Relaxed structures from a DFT study of these cases:
- the etch step (*Ge)(*Si)(*SiF)SiF + F2(g) → (*Ge)(*Si)SiF2 + *SiF2 (F2 breaking the Si-Si dimer bond; Ge in place of one of the site's Si neighbours) on Si(100)-(2×1), with one F on each dimer atom
- the etch step F2(g) → F (on a further Si and a further Si) + F (on its neighbour Si), with the surface's Si-Si parted (the first reaction of F2 near the Si-Si dimer bond of (*Ge)(*Si)(*SiF)SiF; Ge in place of one of the site's Si neighbours) on Si(100)-(2×1), with one F on each dimer atom

They can include metastable forms and reference structures, such as a clean host or a free molecule. Learned potentials proposed many of the starting structures, and made any amorphous part.

A slab (F8GeH16Si55), relaxed in r2SCAN+rVV10 with the first 32 atoms held:
80
Lattice="10.8715 0 0 0 10.8715 0 0 0 22.5" pbc="T T F"
H 0.806 0.806 6.004
H 6.24 0.804 6
H 1.912 1.912 6.004
H 7.35 1.914 6
H 3.523 3.523 6.004
H 8.957 3.522 6
H 4.63 4.63 6.004
H 10.068 4.632 6
H 0.804 6.24 6
H 6.241 6.241 6.004
H 1.914 7.35 6
H 7.348 7.348 6.004
H 3.522 8.957 6
H 8.959 8.959 6.004
H 4.632 10.068 6
H 10.066 10.066 6.004
Si 0 0 6.927
Si 5.436 0 6.927
Si 2.718 2.718 6.927
Si 8.154 2.718 6.927
Si 0 5.436 6.927
Si 5.436 5.436 6.927
Si 2.718 8.154 6.927
Si 8.154 8.154 6.927
Si 4.077 1.359 8.286
Si 9.513 1.359 8.286
Si 1.359 4.077 8.286
Si 6.795 4.077 8.286
Si 4.077 6.795 8.286
Si 9.513 6.795 8.286
Si 1.359 9.513 8.286
Si 6.795 9.513 8.286
Si 8.134 0.02 9.643
Si 5.456 2.699 9.643
Si 10.853 2.737 9.643
Si 8.171 5.416 9.641
Si 2.699 5.454 9.643
Si 0.019 8.136 9.641
Si 5.415 8.174 9.643
Si 2.737 10.851 9.643
Si 1.36 1.358 10.933
Si 4.077 4.075 10.932
Si 6.793 6.794 10.93
Si 9.513 9.514 10.93
Si 6.795 1.359 11.07
Si 9.511 4.077 11.065
Si 1.359 6.796 11.065
Si 4.077 9.513 11.07
Si 2.725 2.711 12.256
Si 5.437 5.433 12.26
Si 8.149 8.158 12.255
Si 0.003 10.87 12.261
Si 10.856 5.451 12.448
Si 5.435 0.001 12.463
Si 8.157 2.718 12.46
Si 2.718 8.15 12.461
Si 9.564 1.296 13.729
Si 4.022 1.414 13.731
Si 6.745 4.131 13.728
Si 4.14 6.744 13.729
Si 9.451 6.857 13.723
Si 6.849 9.459 13.727
Si 1.305 9.563 13.729
Ge 1.403 4.033 13.765
Si 2.221 0.489 14.938
Si 4.947 3.215 14.938
Si 7.653 5.94 14.931
Si 5.943 7.655 14.931
Si 10.368 8.655 14.932
Si 8.654 10.364 14.93
Si 0.49 2.178 14.958
Si 3.258 4.946 14.958
F 2.623 0.092 16.437
F 5.345 2.813 16.436
F 8.046 5.55 16.433
F 5.552 8.044 16.435
F 10.758 8.262 16.434
F 8.263 10.757 16.433
F 0.1 2.555 16.464
F 2.881 5.336 16.464

A slab (F8GeH16Si55), relaxed in r2SCAN+rVV10 with the first 32 atoms held:
80
Lattice="10.8715 0 0 0 10.8715 0 0 0 25" pbc="T T F"
H 0.806 0.806 6.004
H 6.24 0.804 6
H 1.912 1.912 6.004
H 7.35 1.914 6
H 3.523 3.523 6.004
H 8.957 3.522 6
H 4.63 4.63 6.004
H 10.068 4.632 6
H 0.804 6.24 6
H 6.241 6.241 6.004
H 1.914 7.35 6
H 7.348 7.348 6.004
H 3.522 8.957 6
H 8.959 8.959 6.004
H 4.632 10.068 6
H 10.066 10.066 6.004
Si 0 0 6.927
Si 5.436 0 6.927
Si 2.718 2.718 6.927
Si 8.154 2.718 6.927
Si 0 5.436 6.927
Si 5.436 5.436 6.927
Si 2.718 8.154 6.927
Si 8.154 8.154 6.927
Si 4.077 1.359 8.286
Si 9.513 1.359 8.286
Si 1.359 4.077 8.286
Si 6.795 4.077 8.286
Si 4.077 6.795 8.286
Si 9.513 6.795 8.286
Si 1.359 9.513 8.286
Si 6.795 9.513 8.286
Si 8.134 0.02 9.643
Si 5.456 2.699 9.643
Si 10.853 2.737 9.643
Si 8.172 5.416 9.641
Si 2.699 5.454 9.643
Si 0.019 8.136 9.641
Si 5.415 8.173 9.643
Si 2.737 10.851 9.643
Si 1.36 1.358 10.933
Si 4.077 4.075 10.932
Si 6.793 6.794 10.93
Si 9.513 9.514 10.93
Si 6.795 1.359 11.07
Si 9.511 4.077 11.065
Si 1.358 6.796 11.065
Si 4.076 9.512 11.07
Si 2.724 2.711 12.257
Si 5.437 5.433 12.26
Si 8.148 8.159 12.255
Si 0.002 10.87 12.26
Si 10.856 5.452 12.449
Si 5.434 0.001 12.463
Si 8.157 2.718 12.46
Si 2.718 8.15 12.46
Si 9.564 1.296 13.729
Si 4.021 1.415 13.73
Si 6.745 4.132 13.728
Si 4.14 6.743 13.729
Si 9.45 6.857 13.722
Si 6.848 9.459 13.727
Si 1.304 9.562 13.728
Ge 1.402 4.033 13.767
Si 2.221 0.488 14.937
Si 4.947 3.214 14.937
Si 7.651 5.941 14.931
Si 5.942 7.655 14.931
Si 10.366 8.656 14.93
Si 8.653 10.365 14.931
Si 0.49 2.177 14.959
Si 3.259 4.946 14.959
F 2.623 0.091 16.435
F 5.345 2.812 16.435
F 8.046 5.552 16.433
F 5.55 8.043 16.435
F 10.754 8.261 16.433
F 8.264 10.757 16.434
F 0.1 2.55 16.466
F 2.885 5.336 16.465

A slab (F10GeH16Si55), relaxed in r2SCAN+rVV10 with the first 32 atoms held:
82
Lattice="10.8715 0 0 0 10.8715 0 0 0 25" pbc="T T F"
H 0.806 0.806 6.004
H 6.24 0.804 6
H 1.912 1.912 6.004
H 7.35 1.914 6
H 3.523 3.523 6.004
H 8.957 3.522 6
H 4.63 4.63 6.004
H 10.068 4.632 6
H 0.804 6.24 6
H 6.241 6.241 6.004
H 1.914 7.35 6
H 7.348 7.348 6.004
H 3.522 8.957 6
H 8.959 8.959 6.004
H 4.632 10.068 6
H 10.066 10.066 6.004
Si 0 0 6.927
Si 5.436 0 6.927
Si 2.718 2.718 6.927
Si 8.154 2.718 6.927
Si 0 5.436 6.927
Si 5.436 5.436 6.927
Si 2.718 8.154 6.927
Si 8.154 8.154 6.927
Si 4.077 1.359 8.286
Si 9.513 1.359 8.286
Si 1.359 4.077 8.286
Si 6.795 4.077 8.286
Si 4.077 6.795 8.286
Si 9.513 6.795 8.286
Si 1.359 9.513 8.286
Si 6.795 9.513 8.286
Si 8.133 0.026 9.643
Si 5.457 2.701 9.644
Si 10.852 2.735 9.644
Si 8.173 5.411 9.642
Si 2.702 5.453 9.644
Si 0.019 8.137 9.64
Si 5.416 8.171 9.641
Si 2.734 10.852 9.644
Si 1.356 1.358 10.938
Si 4.082 4.076 10.938
Si 6.791 6.786 10.926
Si 9.515 9.522 10.926
Si 6.8 1.37 11.075
Si 9.507 4.066 11.07
Si 1.356 6.794 11.06
Si 4.079 9.514 11.065
Si 8.149 8.159 12.234
Si 10.866 0.004 12.272
Si 2.724 2.711 12.257
Si 5.446 5.428 12.272
Si 10.856 5.441 12.438
Si 2.718 8.15 12.447
Si 5.434 0.012 12.453
Si 8.158 2.718 12.49
Si 4.026 1.42 13.73
Si 4.13 6.743 13.719
Si 9.452 6.855 13.694
Si 6.847 9.461 13.699
Si 1.315 9.562 13.719
Si 9.557 1.285 13.769
Ge 1.397 4.028 13.766
Si 6.752 4.141 13.768
Si 2.232 0.483 14.935
Si 7.644 5.995 14.923
Si 5.922 7.68 14.907
Si 10.387 8.63 14.907
Si 8.66 10.31 14.924
Si 0.5 2.171 14.973
Si 4.936 3.221 14.95
Si 3.248 4.952 14.957
F 2.637 0.078 16.431
F 5.537 8.076 16.411
F 10.769 8.227 16.409
F 0.154 2.551 16.488
F 5.29 2.815 16.458
F 2.872 5.349 16.461
F 8.046 5.75 16.459
F 8.265 10.557 16.461
F 8.138 2.012 16.777
F 8.176 3.421 16.775

A slab (F10GeH16Si55), relaxed in r2SCAN+rVV10 with the first 32 atoms held:
82
Lattice="10.8715 0 0 0 10.8715 0 0 0 25" pbc="T T F"
H 0.806 0.806 6.004
H 6.24 0.804 6
H 1.912 1.912 6.004
H 7.35 1.914 6
H 3.523 3.523 6.004
H 8.957 3.522 6
H 4.63 4.63 6.004
H 10.068 4.632 6
H 0.804 6.24 6
H 6.241 6.241 6.004
H 1.914 7.35 6
H 7.348 7.348 6.004
H 3.522 8.957 6
H 8.959 8.959 6.004
H 4.632 10.068 6
H 10.066 10.066 6.004
Si 0 0 6.927
Si 5.436 0 6.927
Si 2.718 2.718 6.927
Si 8.154 2.718 6.927
Si 0 5.436 6.927
Si 5.436 5.436 6.927
Si 2.718 8.154 6.927
Si 8.154 8.154 6.927
Si 4.077 1.359 8.286
Si 9.513 1.359 8.286
Si 1.359 4.077 8.286
Si 6.795 4.077 8.286
Si 4.077 6.795 8.286
Si 9.513 6.795 8.286
Si 1.359 9.513 8.286
Si 6.795 9.513 8.286
Si 8.136 0.019 9.646
Si 5.46 2.695 9.644
Si 10.866 2.732 9.641
Si 8.159 5.422 9.64
Si 2.695 5.457 9.644
Si 0.019 8.136 9.645
Si 5.422 8.159 9.639
Si 2.73 10.867 9.64
Si 4.077 4.075 10.926
Si 9.514 9.514 10.939
Si 1.376 1.376 10.962
Si 9.512 4.078 11.032
Si 6.777 6.778 10.961
Si 4.076 9.512 11.028
Si 6.797 1.358 11.075
Si 1.357 6.795 11.072
Si 0.007 0.006 12.267
Si 2.755 2.739 12.294
Si 5.407 5.404 12.297
Si 8.145 8.151 12.264
Si 8.181 2.73 12.439
Si 10.836 5.437 12.432
Si 2.727 8.179 12.432
Si 5.426 10.841 12.432
Si 9.561 1.299 13.732
Si 4.013 1.361 13.716
Si 6.781 4.139 13.724
Si 4.151 6.793 13.717
Si 9.456 6.855 13.727
Si 6.852 9.464 13.727
Si 1.3 9.556 13.728
Ge 1.376 4.021 13.769
Si 7.665 5.95 14.949
Si 5.955 7.672 14.949
Si 10.355 8.665 14.925
Si 8.66 10.361 14.924
Si 2.212 0.468 14.952
Si 0.481 2.165 14.978
Si 5.558 2.585 14.987
Si 2.61 5.613 15.027
F 6.64 1.511 15.477
F 1.518 6.699 15.464
F 4.945 3.183 16.317
F 2.634 0.074 16.445
F 3.19 5.063 16.39
F 8.055 5.546 16.448
F 5.542 8.056 16.447
F 0.095 2.552 16.481
F 10.635 8.382 16.473
F 8.373 10.648 16.47
